Relaxed point defects in AgScSe2O8 (C2/m)

Each is one defect in a periodic cell, named by the atoms that it adds and removes. Nearby atoms may have rearranged, and its site needn't be the most stable one. Unless it was free, the lattice is the bulk crystal's, which may come from another functional.

One Ag vacancy (Ag7O64Sc8Se16, charge -1), relaxed in r2SCAN:
95
Lattice="0 -11.2207 0 -8.151 -5.6103 -7.5951 9.0208 -5.6103 -6.9963" pbc="T T T"
Se -0.502 -19.617 -12.685
Se -0.503 -14.04 -12.682
O 0.443 -18.254 -12.476
O 0.441 -15.404 -12.478
O 0.487 -12.743 -12.426
O 0.487 -9.694 -12.427
O -1.621 -19.607 -11.464
O -1.621 -14.051 -11.458
O 2.713 -11.221 -11.44
O 2.693 -16.828 -11.296
Sc 0.695 -11.218 -11.042
Sc 0.658 -16.829 -10.944
O -1.377 -16.832 -10.571
O -1.348 -11.219 -10.616
O 2.903 -14.001 -10.474
O 2.905 -8.436 -10.468
O -3.453 -18.174 -9.568
O -3.449 -15.488 -9.564
O -3.422 -12.558 -9.588
O -3.422 -9.881 -9.588
O 0.843 -18.312 -9.433
Se -2.488 -16.833 -9.35
O 0.838 -15.342 -9.438
O 0.866 -12.644 -9.427
Se -2.447 -11.22 -9.384
O 0.864 -9.79 -9.427
O 5.053 -18.168 -9.3
O 5.056 -15.485 -9.295
O 5.129 -12.564 -9.262
O 5.128 -9.875 -9.261
Se 1.813 -13.999 -9.233
Se 1.813 -8.437 -9.227
Se 6.095 -11.219 -9.059
Se 6.008 -16.828 -8.982
O -6.142 -14.002 -8.024
O -6.144 -8.439 -8.019
O -1.849 -16.839 -7.859
O -1.82 -11.218 -7.89
O 2.463 -14.024 -7.747
O 2.463 -8.417 -7.741
O 6.743 -11.218 -7.575
O 6.474 -16.831 -7.448
Ag -3.884 -14.083 -7.443
Ag -3.878 -8.364 -7.446
Ag 0.435 -16.831 -7.299
Ag 0.438 -11.22 -7.3
Ag 4.746 -14.075 -7.151
Ag 4.744 -8.359 -7.152
O -5.592 -5.61 -7.15
O -5.873 -11.215 -7.02
O -1.601 -14.024 -6.856
O -1.596 -8.418 -6.85
O 2.694 -11.217 -6.705
O 2.717 -5.608 -6.734
O 7.009 -13.999 -6.576
O 7.003 -8.435 -6.571
Se -5.134 -5.613 -5.613
Se -5.227 -11.218 -5.535
Se -0.95 -14.003 -5.371
Se -0.945 -8.439 -5.365
O -4.263 -12.564 -5.333
O -4.259 -9.876 -5.33
O -4.184 -6.954 -5.297
O -4.184 -4.271 -5.293
O 0 -12.65 -5.173
Se 3.319 -11.22 -5.209
O 0.003 -9.795 -5.169
O 0.029 -7.097 -5.159
Se 3.356 -5.609 -5.243
O 0.022 -4.127 -5.165
O 4.292 -12.559 -5.007
O 4.293 -9.882 -5.002
O 4.318 -6.953 -5.027
O 4.321 -4.267 -5.027
O -2.039 -14.002 -4.127
O -2.034 -8.438 -4.122
O 2.216 -11.222 -3.981
O 2.244 -5.607 -4.023
Sc -4.077 -14.024 -3.798
Sc -4.076 -8.415 -3.797
Sc 0.209 -5.609 -3.653
Sc 0.174 -11.221 -3.561
Sc 4.509 -8.414 -3.497
Sc 4.51 -2.806 -3.499
O -1.827 -5.609 -3.299
O -1.847 -11.219 -3.162
O 2.488 -8.388 -3.134
O 2.491 -2.832 -3.131
O 0.379 -12.747 -2.172
O 0.379 -9.697 -2.172
O 0.422 -7.035 -2.12
O 0.427 -4.186 -2.121
Se 1.367 -8.398 -1.914
Se 1.369 -2.822 -1.911
Ag -0.001 -5.61 0

One Sc vacancy (Ag8O64Sc7Se16, charge -3), loosely relaxed in r2SCAN:
95
Lattice="0 -11.2207 0 -8.151 -5.6103 -7.5951 9.0208 -5.6103 -6.9963" pbc="T T T"
Ag 0.826 -16.83 -14.553
Ag 0.865 -11.219 -14.406
O 0.529 -20.892 -12.655
Se -0.483 -19.634 -12.744
Se -0.48 -14.029 -12.747
O 0.537 -12.774 -12.664
O 0.4 -18.218 -12.492
O 0.402 -15.444 -12.489
O -1.606 -19.633 -11.506
O -1.604 -14.022 -11.511
O 2.702 -16.833 -11.331
O 2.719 -11.221 -11.304
Sc -3.564 -13.99 -11.048
Sc -3.566 -8.455 -11.045
Sc 0.653 -16.833 -10.947
Sc 4.871 -19.672 -10.849
Sc 4.868 -13.986 -10.849
O -1.396 -16.832 -10.561
O -1.416 -11.221 -10.593
O 2.909 -14.026 -10.387
O 2.91 -8.421 -10.385
O -3.449 -18.175 -9.532
O -3.445 -15.487 -9.53
O -3.495 -12.571 -9.532
O -3.496 -9.874 -9.53
O 0.905 -18.221 -9.404
O 0.906 -15.448 -9.402
Se -2.458 -11.222 -9.372
O 5.14 -18.166 -9.343
Se -2.48 -16.832 -9.324
O 5.142 -15.486 -9.336
O 5.133 -12.556 -9.315
O 5.14 -9.877 -9.312
Se 1.784 -14.029 -9.15
O 0.767 -12.775 -9.239
O 0.774 -9.671 -9.223
Se 6.101 -16.827 -9.119
Se 6.098 -11.219 -9.111
Se 1.789 -8.414 -9.146
O -6.144 -14.014 -8.033
O -6.15 -8.433 -8.031
O -1.839 -16.833 -7.836
O -1.927 -11.221 -7.828
O 2.531 -14.163 -7.696
O 2.54 -8.268 -7.695
O 6.757 -16.833 -7.636
O 6.746 -11.223 -7.631
Ag 0.438 -11.227 -7.485
Ag -3.854 -14.026 -7.449
Ag -3.858 -8.418 -7.449
Ag 0.478 -16.833 -7.341
Ag 4.734 -8.416 -7.15
Ag 4.726 -14.026 -7.149
O -5.877 -11.219 -7.061
O -5.788 -5.61 -7.071
O -1.565 -14.035 -6.863
O -1.568 -8.401 -6.863
O 2.695 -11.219 -6.662
O 2.708 -5.605 -6.671
O 6.92 -13.887 -6.602
O 6.928 -8.56 -6.606
Se -5.234 -11.22 -5.573
Se -5.258 -5.609 -5.527
Se -0.945 -14.022 -5.369
O -4.267 -12.564 -5.37
O -4.268 -9.877 -5.365
Se -0.947 -8.419 -5.369
O -4.221 -6.957 -5.368
O -4.221 -4.261 -5.366
O 0.038 -12.694 -5.156
Se 3.353 -11.223 -5.181
O 0.034 -9.749 -5.159
O 0.027 -7.076 -5.155
Se 3.357 -5.612 -5.192
O 0.026 -4.147 -5.157
O 4.31 -12.566 -4.962
O 4.316 -9.885 -4.958
O 4.315 -6.955 -4.991
O 4.321 -4.275 -4.984
O -2.055 -14.014 -4.148
O -2.057 -8.425 -4.147
O 2.251 -5.612 -3.959
O 2.245 -11.221 -3.947
Sc 0.218 -5.611 -3.651
Sc 0.218 -11.22 -3.649
O -1.81 -11.217 -3.353
O -1.816 -5.612 -3.345
O 2.493 -8.427 -3.154
O 2.49 -2.795 -3.151
O 0.4 -12.691 -2.139
O 0.402 -9.748 -2.143
O 0.412 -7.075 -2.145
O 0.407 -4.146 -2.146
Se 1.384 -8.419 -1.931
Se 1.38 -2.802 -1.93

One Sc vacancy (Ag8O64Sc7Se16, charge -2, atomic moments summing to 1 μB), loosely relaxed in r2SCAN:
95
Lattice="0 -11.2207 0 -8.151 -5.6103 -7.5951 9.0208 -5.6103 -6.9963" pbc="T T T"
Ag 0.842 -16.83 -14.563
Ag 0.865 -11.216 -14.447
Se -0.5 -19.632 -12.766
Se -0.493 -14.033 -12.77
O 0.513 -20.897 -12.707
O 0.52 -12.769 -12.72
O 0.388 -18.224 -12.506
O 0.394 -15.44 -12.504
O -1.611 -19.642 -11.523
O -1.607 -14.013 -11.53
O 2.696 -16.833 -11.325
O 2.648 -11.22 -11.269
Sc -3.568 -13.988 -11.05
Sc -3.573 -8.454 -11.047
Sc 0.653 -16.833 -10.947
Sc 4.876 -13.986 -10.847
Sc 4.874 -8.454 -10.846
O -1.39 -16.832 -10.567
O -1.346 -11.22 -10.628
O 2.915 -14.02 -10.372
O 2.913 -8.429 -10.367
O -3.447 -18.174 -9.543
O -3.444 -15.488 -9.54
O -3.428 -12.566 -9.541
O -3.433 -9.88 -9.541
O 0.912 -18.225 -9.389
O 0.917 -15.444 -9.388
Se -2.387 -11.221 -9.409
O 5.152 -18.172 -9.307
Se -2.478 -16.832 -9.332
O 5.156 -15.484 -9.301
O 5.139 -12.562 -9.296
O 5.145 -9.877 -9.293
O 0.788 -12.771 -9.189
O 0.79 -9.673 -9.17
Se 6.112 -16.83 -9.097
Se 1.803 -14.034 -9.13
Se 6.106 -11.222 -9.096
Se 1.803 -8.409 -9.123
O -6.139 -14.018 -8.024
O -6.144 -8.433 -8.023
O -1.823 -11.217 -7.866
O -1.837 -16.832 -7.843
O 2.561 -14.159 -7.676
O 2.565 -8.266 -7.674
O 6.779 -16.835 -7.613
O 6.759 -11.226 -7.617
Ag -3.855 -14.025 -7.45
Ag 0.439 -11.229 -7.448
Ag -3.857 -8.418 -7.449
Ag 0.462 -16.832 -7.33
Ag 4.727 -14.026 -7.149
O -5.881 -11.219 -7.053
Ag 4.732 -8.416 -7.15
O -5.895 -5.615 -7.032
O -1.572 -14.032 -6.873
O -1.572 -8.399 -6.872
O 2.676 -11.217 -6.687
O 2.696 -5.603 -6.68
O 6.893 -13.893 -6.623
O 6.899 -8.562 -6.627
Se -5.238 -11.221 -5.565
Se -5.329 -5.61 -5.489
Se -0.951 -14.022 -5.379
O -4.27 -12.564 -5.358
O -4.27 -9.878 -5.354
Se -0.949 -8.416 -5.378
O -4.284 -6.952 -5.359
O -4.288 -4.265 -5.36
O 0.026 -12.683 -5.173
Se 3.342 -11.221 -5.202
O 0.026 -9.757 -5.174
O 0.029 -7.078 -5.159
Se 3.35 -5.61 -5.201
O 0.025 -4.142 -5.161
O 4.298 -12.567 -4.997
O 4.304 -9.88 -4.993
O 4.311 -6.955 -5.007
O 4.316 -4.269 -5.002
O -2.061 -14.016 -4.157
O -2.059 -8.423 -4.156
O 2.24 -11.22 -3.968
O 2.253 -5.61 -3.962
Sc 0.218 -11.22 -3.65
Sc 0.218 -5.61 -3.65
O -1.804 -11.22 -3.333
O -1.817 -5.612 -3.338
O 2.497 -8.425 -3.146
O 2.493 -2.797 -3.144
O 0.41 -12.683 -2.125
O 0.411 -9.758 -2.127
O 0.412 -7.079 -2.139
O 0.406 -4.142 -2.142
Se 1.388 -8.419 -1.923
Se 1.384 -2.804 -1.921

One interstitial O atom (Ag8O65Sc8Se16, charge -2), loosely relaxed in r2SCAN:
97
Lattice="0 -11.2207 0 -8.151 -5.6103 -7.5951 9.0208 -5.6103 -6.9963" pbc="T T T"
Se -0.487 -19.627 -12.669
Se -0.543 -14.035 -12.675
O 0.422 -15.384 -12.499
O 0.353 -9.826 -12.484
O 0.541 -18.344 -12.402
O 0.414 -12.696 -12.44
O -1.625 -19.581 -11.474
O -1.667 -14.065 -11.468
O 2.728 -16.772 -11.368
O 2.559 -11.108 -11.24
Sc 0.733 -16.798 -10.933
Sc 0.583 -11.251 -10.877
Sc 4.861 -8.473 -10.861
O -1.324 -16.795 -10.626
O 3.106 -13.986 -10.524
O -1.44 -11.269 -10.521
O 2.827 -8.404 -10.502
O -3.413 -18.146 -9.626
O -3.399 -15.465 -9.583
O -3.598 -12.522 -9.638
O 5.134 -15.551 -9.495
O 1.01 -15.341 -9.492
O -3.444 -9.821 -9.54
O 0.722 -9.676 -9.483
O 0.874 -18.221 -9.371
Se -2.435 -16.816 -9.407
O 0.983 -12.699 -9.44
O 5.339 -12.649 -9.425
O 4.907 -18.242 -9.262
Se 2.02 -14.011 -9.303
Se -2.589 -11.232 -9.331
O 5.068 -9.953 -9.341
Se 1.768 -8.404 -9.235
Se 6.125 -11.223 -9.102
Se 5.905 -16.926 -8.986
O -6.06 -13.921 -7.952
O -5.907 -8.328 -8.046
O -1.81 -16.862 -7.913
O 2.648 -14.038 -7.803
O -2.004 -11.351 -7.827
O 2.449 -8.501 -7.769
O 6.65 -11.189 -7.566
O 6.251 -16.797 -7.397
Ag -3.78 -14.085 -7.432
Ag -3.464 -8.179 -7.428
Ag 4.86 -14.07 -7.244
Ag 0.316 -10.827 -7.215
Ag 0.384 -5.835 -7.164
O -5.918 -11.224 -7.082
Ag 4.707 -8.549 -7.149
Ag 8.671 -5.699 -7.087
Ag 8.966 -11.118 -7.023
O -0.892 -8.698 -7.016
O -6.247 -5.398 -6.999
O -1.518 -14.13 -6.872
O 2.595 -11.299 -6.69
O 2.688 -5.586 -6.71
O 7.068 -13.931 -6.584
O 6.99 -8.397 -6.581
Se -5.212 -11.222 -5.624
Se -5.486 -5.597 -5.582
O -4.164 -9.949 -5.497
O -4.748 -7.057 -5.514
Se -0.958 -13.95 -5.357
O -4.318 -12.617 -5.388
Se -0.855 -8.409 -5.376
O -2.39 -7.539 -5.379
O -4.372 -4.352 -5.357
O -0.224 -12.474 -5.171
Se 3.2 -11.245 -5.189
Se 3.39 -5.603 -5.248
O 0.512 -9.517 -5.083
O 4.323 -6.975 -5.072
O 4.264 -12.526 -5
O 4.158 -9.87 -5.018
O 0.067 -6.996 -5.017
O 4.39 -4.283 -5.05
O 0.142 -3.938 -5.03
O -2.158 -14.083 -4.223
O -1.617 -9.324 -4.06
Sc -3.687 -8.427 -4.095
O 2.345 -5.575 -3.971
O 2.137 -11.293 -3.938
Sc -0.002 -10.876 -3.686
Sc 0.305 -5.527 -3.619
Sc 4.486 -14.01 -3.541
Sc 4.432 -8.42 -3.528
O -1.704 -5.476 -3.229
O 2.503 -2.784 -3.18
O 2.456 -8.439 -3.066
O -1.77 -11.642 -2.862
O 0.51 -12.593 -2.069
O 0.456 -6.987 -2.043
O 0.517 -4.082 -2.031
O 0.39 -9.688 -1.943
Se 1.469 -2.702 -1.877
Se 1.382 -8.357 -1.811

One interstitial O atom (Ag8O65Sc8Se16, charge -1, atomic moments summing to 0.9 μB), loosely relaxed in r2SCAN:
97
Lattice="0 -11.2207 0 -8.151 -5.6103 -7.5951 9.0208 -5.6103 -6.9963" pbc="T T T"
Se -0.49 -19.626 -12.687
Se -0.523 -14.034 -12.703
O 0.5 -18.299 -12.482
O 0.471 -15.353 -12.479
O 0.4 -12.667 -12.493
O 0.402 -9.777 -12.426
O -1.634 -19.55 -11.499
O -1.661 -14.063 -11.509
O 2.739 -16.814 -11.377
O 2.565 -11.148 -11.241
Sc 0.735 -16.813 -10.965
Sc 0.587 -11.274 -10.892
O -1.315 -16.789 -10.635
O -1.45 -11.221 -10.619
O 2.82 -8.453 -10.555
O 3.071 -14.027 -10.53
O -3.557 -12.51 -9.654
O -3.396 -18.153 -9.621
O -3.383 -15.469 -9.586
O 5.082 -15.564 -9.475
O 0.915 -12.773 -9.501
O -3.412 -9.809 -9.516
O 0.831 -18.293 -9.44
Se -2.419 -16.819 -9.412
O 1.038 -15.417 -9.443
O 5.277 -12.637 -9.433
Se -2.531 -11.226 -9.365
O 0.797 -9.763 -9.377
O 4.878 -18.262 -9.309
Se 1.99 -14.037 -9.299
O 5.09 -9.942 -9.332
Se 1.798 -8.411 -9.268
Se 6.111 -11.24 -9.093
Se 5.862 -16.947 -9.003
O -5.887 -8.3 -8.057
O -6.003 -13.911 -7.957
O -1.785 -16.878 -7.917
O -1.861 -11.352 -7.902
O 2.623 -13.99 -7.804
O 2.491 -8.444 -7.798
O 6.636 -11.243 -7.558
Ag -3.418 -8.288 -7.453
O 6.223 -16.853 -7.416
Ag -3.724 -14.092 -7.442
Ag 0.407 -16.694 -7.206
Ag 4.844 -14.107 -7.238
Ag 4.754 -8.504 -7.159
O -5.893 -11.197 -7.09
Ag 0.528 -10.312 -7.08
Ag 8.64 -5.663 -7.065
Ag 8.964 -11.131 -7.018
O -6.261 -5.393 -7.004
O -1.466 -14.112 -6.865
O -1.059 -8.841 -6.913
O 2.505 -11.305 -6.659
O 2.677 -5.558 -6.71
O 7.065 -14.031 -6.604
O 7.029 -8.445 -6.617
Se -5.197 -11.247 -5.631
Se -5.496 -5.635 -5.597
O -4.13 -9.986 -5.457
O -4.805 -7.122 -5.547
O -4.311 -12.652 -5.421
O -2.464 -7.539 -5.399
O -4.348 -4.424 -5.356
Se -0.93 -13.942 -5.34
Se -0.95 -8.358 -5.256
Se 3.174 -11.241 -5.168
Se 3.376 -5.606 -5.247
O -0.192 -12.479 -5.108
O 0.424 -9.539 -5.072
O 4.302 -6.985 -5.09
O 4.22 -12.53 -5.02
O 4.127 -9.867 -5.044
O 0.031 -6.998 -5.038
O 4.38 -4.292 -5.03
O 0.157 -3.953 -5.025
O -2.139 -14.106 -4.222
Sc -3.803 -8.429 -4.054
O 2.325 -5.596 -3.973
O 2.124 -11.266 -3.907
O -1.628 -9.184 -3.895
Sc -4.143 -2.905 -3.903
Sc 0.004 -10.941 -3.585
Sc 0.304 -5.512 -3.581
Sc 4.488 -14.015 -3.537
Sc 4.45 -8.415 -3.533
O -1.709 -5.529 -3.218
O 2.493 -2.772 -3.191
O 2.464 -8.442 -3.083
O -1.816 -11.626 -2.905
O 0.496 -12.587 -2.06
O 0.476 -6.995 -2.038
O 0.516 -4.068 -2.019
O 0.429 -9.693 -1.921
Se 1.475 -2.691 -1.877
Se 1.418 -8.355 -1.804

One interstitial Ag atom (Ag9O64Sc8Se16, charge +1), loosely relaxed in r2SCAN:
97
Lattice="0 -11.2207 0 -8.151 -5.6103 -7.5951 9.0208 -5.6103 -6.9963" pbc="T T T"
Se -0.539 -19.629 -12.697
Se -0.538 -14.031 -12.697
O 0.46 -18.303 -12.512
O 0.463 -15.356 -12.512
O 0.413 -12.672 -12.494
O 0.416 -9.765 -12.495
O -1.607 -19.615 -11.434
O -1.608 -14.046 -11.434
O 2.694 -16.831 -11.343
O 2.618 -11.221 -11.233
Sc -3.638 -14.029 -11.081
Sc -3.639 -8.416 -11.079
Sc 0.661 -16.83 -11.011
Sc 0.554 -11.218 -10.966
Sc 4.919 -14.053 -10.754
Sc 4.92 -8.395 -10.759
O -1.398 -16.832 -10.722
O -1.453 -11.219 -10.585
O 2.886 -14.002 -10.457
O 2.887 -8.442 -10.459
O 0.829 -18.281 -9.471
O -3.412 -18.176 -9.542
O -3.414 -15.491 -9.542
O 0.822 -15.375 -9.473
O -3.497 -12.565 -9.541
O -3.495 -9.875 -9.535
Se -2.437 -16.833 -9.45
O 0.785 -12.685 -9.446
O 0.784 -9.748 -9.445
O 5.089 -18.169 -9.254
O 5.158 -12.558 -9.282
Se -2.528 -11.221 -9.331
O 5.158 -9.884 -9.279
O 5.094 -15.492 -9.244
Se 1.765 -14.018 -9.24
Se 1.769 -8.419 -9.239
Se 6.139 -11.221 -9.113
Se 6.068 -16.833 -9.04
O -1.623 -16.831 -8.03
O -6.196 -14.074 -8.005
O -6.2 -8.368 -8.004
O -1.866 -11.226 -7.851
O 2.388 -14.032 -7.743
O 6.879 -11.222 -7.678
O 2.395 -8.408 -7.744
O 6.705 -16.841 -7.553
Ag -8.069 -11.218 -7.575
Ag -3.93 -13.917 -7.461
Ag -3.938 -8.53 -7.454
Ag 0.651 -16.831 -7.355
Ag 0.458 -11.22 -7.337
Ag 4.656 -14.011 -7.143
O -5.774 -11.211 -7.06
Ag 4.663 -8.438 -7.146
Ag 8.966 -16.827 -7.02
O -5.962 -5.61 -6.981
O -1.667 -14.124 -6.83
O -1.674 -8.312 -6.827
O 2.857 -5.604 -6.763
O 2.729 -11.215 -6.728
O 6.935 -14.01 -6.573
O 6.939 -8.432 -6.574
Ag -2.265 -5.61 -5.891
Se -5.193 -11.222 -5.545
Se -5.343 -5.614 -5.488
Se -0.965 -14.016 -5.365
Se -0.97 -8.422 -5.364
O -4.24 -12.572 -5.315
O -4.228 -9.883 -5.302
O -4.315 -6.934 -5.292
O -4.309 -4.298 -5.286
O -0.024 -12.656 -5.225
Se 3.331 -11.222 -5.224
O -0.026 -9.781 -5.229
O 0.016 -7.082 -5.156
Se 3.422 -5.613 -5.243
O 0.021 -4.135 -5.158
O 4.29 -12.568 -4.998
O 4.303 -9.886 -4.991
O 4.363 -6.963 -5.003
O 4.374 -4.273 -4.992
O -2.053 -14.024 -4.12
O -2.053 -8.416 -4.115
O 2.268 -5.611 -4.059
O 2.202 -11.22 -4.017
Sc 0.175 -11.218 -3.659
Sc 0.275 -5.608 -3.623
O -1.834 -5.61 -3.428
O -1.859 -11.221 -3.283
O 2.478 -8.431 -3.124
O 2.478 -2.792 -3.122
O 0.362 -12.691 -2.164
O 0.359 -9.742 -2.166
O 0.416 -7.063 -2.124
O 0.41 -4.151 -2.127
Se 1.354 -8.429 -1.915
Se 1.351 -2.787 -1.914

One interstitial Sc atom (Ag8O64Sc9Se16, charge +3), loosely relaxed in r2SCAN:
97
Lattice="0 -11.2207 0 -8.151 -5.6103 -7.5951 9.0208 -5.6103 -6.9963" pbc="T T T"
Ag 0.846 -16.967 -14.52
Se -0.5 -14.041 -12.819
O 0.409 -12.575 -12.801
Se -0.644 -19.731 -12.633
O 0.341 -18.387 -12.561
O 0.343 -9.869 -12.647
O 0.519 -15.318 -12.538
O -1.513 -13.939 -11.532
O 2.648 -16.862 -11.422
O -1.556 -19.741 -11.263
O 2.636 -11.268 -11.238
Sc 0.63 -16.886 -11.013
Sc -3.527 -14.093 -11.003
Sc 0.572 -11.217 -10.981
Sc -3.596 -8.475 -10.87
O -1.384 -16.884 -10.608
O -1.416 -11.235 -10.585
O 2.957 -14.152 -10.364
O 2.977 -8.401 -10.427
O 0.745 -12.802 -9.666
O 0.865 -18.308 -9.486
O 0.816 -15.466 -9.481
O -3.406 -12.607 -9.505
O 0.855 -9.77 -9.52
O -3.402 -18.182 -9.424
O -3.302 -15.489 -9.425
O 5.065 -12.449 -9.443
O 5.276 -18.096 -9.257
Se -2.371 -16.868 -9.276
Se 1.716 -14.088 -9.275
Se -2.407 -11.291 -9.261
O -3.355 -9.914 -9.333
O 5.194 -9.767 -9.251
Se 1.816 -8.43 -9.248
Se 6.298 -16.808 -9.137
O 5.417 -15.387 -9.134
Se 6.077 -11.163 -9.107
Ag 7.365 -13.84 -8.495
O -5.998 -13.934 -7.912
O -1.651 -16.923 -7.83
O -1.655 -11.401 -7.829
O 7.188 -16.867 -7.732
O 2.186 -13.951 -7.727
O 2.39 -8.467 -7.731
O -6.872 -8.031 -7.706
Sc -7.985 -6.101 -7.709
O 6.696 -11.359 -7.611
Ag -3.63 -13.982 -7.384
Ag -3.711 -8.46 -7.391
Ag 0.596 -16.828 -7.295
Ag 0.635 -11.305 -7.34
O -5.838 -11.081 -7.117
Ag 4.609 -8.531 -7.073
Ag 4.304 -14.166 -6.979
O -1.343 -14.231 -6.863
O -6.17 -5.484 -6.927
O -1.415 -8.583 -6.834
O 6.977 -8.479 -6.702
O 2.848 -11.287 -6.604
O 2.775 -5.532 -6.556
O 6.597 -14.141 -6.397
Se -5.233 -11.193 -5.615
O -4.432 -6.997 -5.499
Se -5.332 -5.597 -5.497
O -4.271 -12.544 -5.405
O -4.329 -4.293 -5.356
Se -0.815 -14.048 -5.346
O -4.249 -9.871 -5.318
Se -0.857 -8.37 -5.336
O 0.08 -12.639 -5.204
O -0.002 -6.945 -5.206
Se 3.472 -11.317 -5.106
Se 3.386 -5.671 -5.056
O 4.363 -12.707 -4.877
O 4.458 -9.995 -4.875
O 0.219 -9.574 -4.928
O 4.318 -7.044 -4.944
O 0.226 -4.049 -4.904
O 4.34 -4.338 -4.754
O -2.021 -13.99 -4.214
O -2.033 -8.326 -4.153
O 2.349 -11.334 -3.887
Sc -4.104 -8.389 -3.855
Sc -4.044 -13.961 -3.841
O 2.286 -5.728 -3.816
Sc 0.329 -11.217 -3.732
Sc 0.259 -5.661 -3.595
O -1.722 -11.134 -3.443
O -1.771 -5.561 -3.277
O 2.568 -8.631 -3.042
O 2.53 -2.84 -2.578
O 0.395 -7.385 -2.183
O 0.229 -12.698 -2.134
O 0.35 -4.245 -1.905
O 0.633 -10.048 -1.789
Se 1.524 -8.58 -1.779
Se 1.165 -2.832 -1.709

One interstitial Sc atom (Ag8O64Sc9Se16, charge +2, atomic moments summing to 0.9 μB), loosely relaxed in r2SCAN:
97
Lattice="0 -11.2207 0 -8.151 -5.6103 -7.5951 9.0208 -5.6103 -6.9963" pbc="T T T"
Ag 0.955 -17.05 -14.507
Se -0.487 -14.017 -12.825
O 0.387 -12.543 -12.829
Se -0.691 -19.661 -12.574
O 0.231 -18.259 -12.611
O 0.55 -15.273 -12.503
O 0.389 -9.711 -12.505
O -1.491 -13.91 -11.525
O 2.663 -16.916 -11.399
O 2.641 -11.285 -11.295
O -1.612 -19.641 -11.218
Sc 0.633 -16.839 -11.023
Sc -3.483 -14.076 -11.013
Sc 0.594 -11.208 -11.026
Sc 4.927 -14.01 -10.806
Sc -3.687 -8.458 -10.795
O -1.371 -16.811 -10.629
O -1.381 -11.199 -10.61
O 2.949 -14.151 -10.357
O 2.988 -8.442 -10.432
O 0.725 -12.808 -9.7
O 0.811 -18.374 -9.598
O -3.416 -18.089 -9.457
O -3.374 -12.571 -9.539
O 0.914 -9.835 -9.459
O 0.845 -15.474 -9.434
O -3.236 -15.412 -9.386
O 5.041 -12.434 -9.431
O 5.258 -18.091 -9.293
Se -2.344 -16.825 -9.287
Se 1.71 -14.065 -9.271
Se -2.346 -11.282 -9.268
O -3.258 -9.892 -9.282
Se 1.809 -8.439 -9.271
Se 6.285 -16.802 -9.154
O 5.212 -9.765 -9.194
O 5.376 -15.389 -9.101
Se 6.086 -11.177 -9.092
Ag 7.407 -13.886 -8.427
O -1.591 -16.928 -7.861
O -5.963 -13.858 -7.945
O -1.575 -11.478 -7.854
O -7.218 -8.174 -7.844
O 7.163 -16.872 -7.749
O 2.181 -13.874 -7.727
O 2.368 -8.344 -7.75
O 6.732 -11.418 -7.615
Ag -4.1 -8.489 -7.492
Ag -3.574 -13.951 -7.382
Ag 0.701 -11.283 -7.323
Ag 0.641 -5.626 -7.294
O -5.754 -11.053 -7.07
Ag 4.584 -8.534 -7.073
Ag 4.295 -14.224 -6.964
O -6.099 -5.56 -6.991
O -1.314 -14.356 -6.778
O -1.73 -8.529 -6.809
O 6.926 -8.522 -6.67
O 2.934 -11.204 -6.648
O 2.833 -5.46 -6.584
O 6.577 -14.198 -6.353
Se -5.186 -11.221 -5.56
O -4.425 -7.052 -5.497
Se -5.309 -5.642 -5.541
O -4.251 -12.595 -5.388
Se -0.991 -8.343 -5.387
O -4.3 -4.342 -5.36
Se -0.785 -14.05 -5.281
O -0.112 -6.926 -5.291
O 0.061 -12.611 -5.233
O -4.2 -9.922 -5.218
Se 3.492 -11.302 -5.124
O 0.102 -9.561 -5.084
Se 3.404 -5.672 -5.073
O 4.338 -7.048 -4.994
O 4.292 -12.745 -4.885
O 4.525 -10.029 -4.834
O 0.291 -3.989 -4.753
O 4.334 -4.349 -4.683
O -1.999 -13.964 -4.157
O -2.041 -8.289 -4.08
O 2.322 -11.28 -3.961
O 2.264 -5.802 -3.89
Sc -4.027 -14.007 -3.827
Sc 0.295 -11.156 -3.757
Sc 0.239 -5.732 -3.591
O -1.783 -11.058 -3.489
O -1.803 -5.528 -3.299
O 2.61 -8.602 -3.065
O 0.302 -12.407 -2.184
O 0.388 -7.415 -2.243
O 2.654 -2.922 -2.201
Se 1.009 -3.01 -1.884
O 0.661 -9.984 -1.81
Se 1.558 -8.55 -1.807
O 0.606 -4.715 -1.757
Sc 0.215 -0.594 -0.273
